Relaxed structures: P4/nmm Ta2Se(001) on Fm-3m Rh2P(111)

6 cells of Ta2Se(001) on 5 of Rh2P(111), with [010] along [1-21]; the film is strained by +0.0% and −3.8% in the plane and +2.3% along its normal. The learned potential PET-MAD placed the film on the substrate, for up to three pairs of terminations. DFT then relaxed up to 6 Å on each side of the interface, with the rest of the substrate held and the rest of the film rigid, and the same atoms of each slab alone.

The interface (20 P, 40 Rh, 24 Se and 48 Ta atoms), relaxed in r2SCAN+rVV10:
132
Lattice="0 6.7336 0 -9.7192 -3.3668 0 0 0 44.8" pbc="T T F"
Rh -9.716 -1.126 6.984
Rh -5.828 -1.126 6.984
Rh -7.772 2.241 6.984
Rh -3.885 2.241 6.984
Rh -1.941 5.608 6.984
P -7.773 -0.003 7.706
P -3.886 -0.003 7.706
P -9.717 3.364 7.706
P -5.83 3.364 7.706
P -1.942 3.364 7.706
Rh -7.773 -2.246 8.52
Rh -9.717 1.121 8.52
Rh -5.829 1.121 8.52
Rh -1.942 1.121 8.52
Rh -3.886 4.487 8.52
Rh -7.775 0 10.084
Rh -3.887 0 10.084
Rh 0.001 0 10.084
Rh -5.831 3.366 10.084
Rh -1.943 3.367 10.084
P -7.776 -2.243 10.875
P -5.832 1.124 10.875
P -1.944 1.124 10.875
P -3.888 4.49 10.875
P -0.001 4.49 10.875
Rh -5.832 -1.122 11.659
Rh -7.775 2.244 11.659
Rh -3.888 2.244 11.659
Rh 0 2.244 11.659
Rh -1.944 5.611 11.659
Rh -7.779 -2.248 13.24
Rh -9.714 1.127 13.241
Rh -5.824 1.119 13.24
Rh -1.942 1.119 13.237
Rh -3.89 4.493 13.242
P -9.716 -1.12 14.031
P -5.826 -1.121 14.036
P -7.777 2.246 14.036
P -3.886 2.248 14.031
P -1.942 5.615 14.04
Rh -7.766 0.001 14.818
Rh -3.877 0.005 14.839
Rh -0.008 0.004 14.839
Rh -5.837 3.368 14.818
Rh -1.942 3.374 14.806
Rh -5.827 -1.121 16.407
Rh -7.773 2.246 16.407
Rh -3.878 2.277 16.395
Rh -0.002 2.276 16.394
Rh -1.942 5.597 16.434
P -9.718 -3.36 17.209
P -7.771 0.013 17.184
P -3.883 0.007 17.209
P -5.83 3.38 17.184
P -1.941 3.382 17.177
Rh -7.795 -2.223 17.946
Rh -5.805 1.141 17.945
Rh -1.94 1.148 17.931
Rh -9.693 1.134 18.025
Rh -3.909 4.503 18.026
Se -8.403 -2.064 20.363
Se -8.478 1.308 20.356
Se -5.216 1.302 20.363
Se -1.951 1.3 20.387
Se -5.143 4.674 20.358
Se -1.953 4.675 20.396
Ta -6.809 -0.38 21.648
Ta -6.812 2.986 21.648
Ta -3.579 2.986 21.647
Ta -0.324 2.987 21.645
Ta -3.578 -0.38 21.677
Ta -0.322 6.353 21.675
Ta -8.431 -2.057 23.332
Ta -8.426 1.306 23.33
Ta -5.189 1.308 23.332
Ta -1.95 1.311 23.336
Ta -5.194 4.672 23.331
Ta -1.951 4.671 23.331
Ta -6.809 -0.375 24.881
Ta -3.57 -0.375 24.881
Ta -6.809 2.992 24.881
Ta -3.57 2.992 24.881
Ta -0.33 2.992 24.881
Ta -0.33 6.359 24.881
Ta -8.429 -2.059 26.54
Ta -8.429 1.308 26.54
Ta -5.189 1.308 26.54
Ta -1.95 1.308 26.54
Ta -5.189 4.675 26.54
Ta -1.95 4.675 26.54
Se -6.808 -0.375 27.797
Se -3.568 -0.375 27.797
Se -6.808 2.992 27.797
Se -3.568 2.992 27.797
Se -0.329 2.992 27.797
Se -0.329 6.359 27.797
Se -8.429 -2.058 30.626
Se -8.429 1.308 30.626
Se -5.189 1.309 30.626
Se -1.949 1.309 30.626
Se -5.189 4.675 30.626
Se -1.949 4.675 30.626
Ta -6.81 -0.376 31.883
Ta -3.57 -0.376 31.883
Ta -6.81 2.991 31.883
Ta -3.57 2.991 31.883
Ta -0.33 2.991 31.883
Ta -0.33 6.358 31.883
Ta -8.429 -2.059 33.541
Ta -8.429 1.308 33.541
Ta -5.189 1.308 33.541
Ta -1.95 1.308 33.541
Ta -5.189 4.675 33.541
Ta -1.95 4.675 33.541
Ta -6.808 -0.375 35.084
Ta -3.568 -0.375 35.084
Ta -6.808 2.992 35.084
Ta -3.568 2.992 35.084
Ta -0.329 2.992 35.084
Ta -0.329 6.359 35.084
Ta -8.432 -2.062 36.716
Ta -8.432 1.305 36.716
Ta -5.192 1.305 36.716
Ta -1.952 1.305 36.716
Ta -5.192 4.672 36.716
Ta -1.952 4.672 36.716
Se -6.811 -0.373 37.962
Se -3.571 -0.373 37.962
Se -6.811 2.994 37.962
Se -3.571 2.994 37.962
Se -0.331 2.994 37.962
Se -0.331 6.36 37.962

The strained slab of P4/nmm Ta2Se(001) alone (24 Se and 48 Ta atoms), relaxed in r2SCAN+rVV10:
72
Lattice="0 6.7336 0 -9.7192 -3.3668 0 0 0 30.72" pbc="T T F"
Se -8.43 -2.012 6.59
Se -8.43 1.355 6.59
Se -5.19 1.355 6.59
Se -1.95 1.355 6.59
Se -5.19 4.722 6.59
Se -1.95 4.722 6.59
Ta -6.81 -0.327 7.842
Ta -3.57 -0.328 7.842
Ta -6.81 3.039 7.842
Ta -3.571 3.039 7.842
Ta -0.331 3.039 7.842
Ta -0.331 6.407 7.842
Ta -8.429 -2.011 9.489
Ta -8.43 1.356 9.489
Ta -5.189 1.356 9.489
Ta -1.95 1.356 9.489
Ta -5.19 4.723 9.489
Ta -1.95 4.723 9.489
Ta -6.809 -0.328 11.032
Ta -3.569 -0.328 11.032
Ta -6.809 3.039 11.032
Ta -3.569 3.039 11.032
Ta -0.33 3.039 11.032
Ta -0.33 6.406 11.032
Ta -8.429 -2.011 12.691
Ta -8.429 1.355 12.691
Ta -5.189 1.355 12.691
Ta -1.95 1.356 12.691
Ta -5.189 4.722 12.691
Ta -1.95 4.722 12.691
Se -6.808 -0.328 13.948
Se -3.568 -0.328 13.948
Se -6.808 3.039 13.948
Se -3.568 3.039 13.948
Se -0.329 3.039 13.948
Se -0.329 6.406 13.948
Se -8.429 -2.011 16.777
Se -8.429 1.356 16.777
Se -5.189 1.356 16.777
Se -1.949 1.356 16.777
Se -5.189 4.723 16.777
Se -1.949 4.723 16.777
Ta -6.81 -0.328 18.034
Ta -3.57 -0.328 18.034
Ta -6.81 3.039 18.034
Ta -3.57 3.039 18.034
Ta -0.33 3.039 18.034
Ta -0.33 6.405 18.034
Ta -8.429 -2.011 19.692
Ta -8.429 1.356 19.692
Ta -5.189 1.356 19.692
Ta -1.949 1.356 19.692
Ta -5.189 4.722 19.692
Ta -1.949 4.722 19.692
Ta -6.808 -0.327 21.235
Ta -3.568 -0.327 21.235
Ta -6.808 3.04 21.235
Ta -3.568 3.04 21.235
Ta -0.329 3.04 21.235
Ta -0.329 6.407 21.235
Ta -8.432 -2.014 22.867
Ta -8.432 1.353 22.867
Ta -5.192 1.353 22.867
Ta -1.952 1.353 22.867
Ta -5.192 4.719 22.867
Ta -1.952 4.719 22.867
Se -6.811 -0.326 24.113
Se -3.571 -0.326 24.113
Se -6.811 3.041 24.113
Se -3.571 3.041 24.113
Se -0.331 3.041 24.113
Se -0.331 6.408 24.113
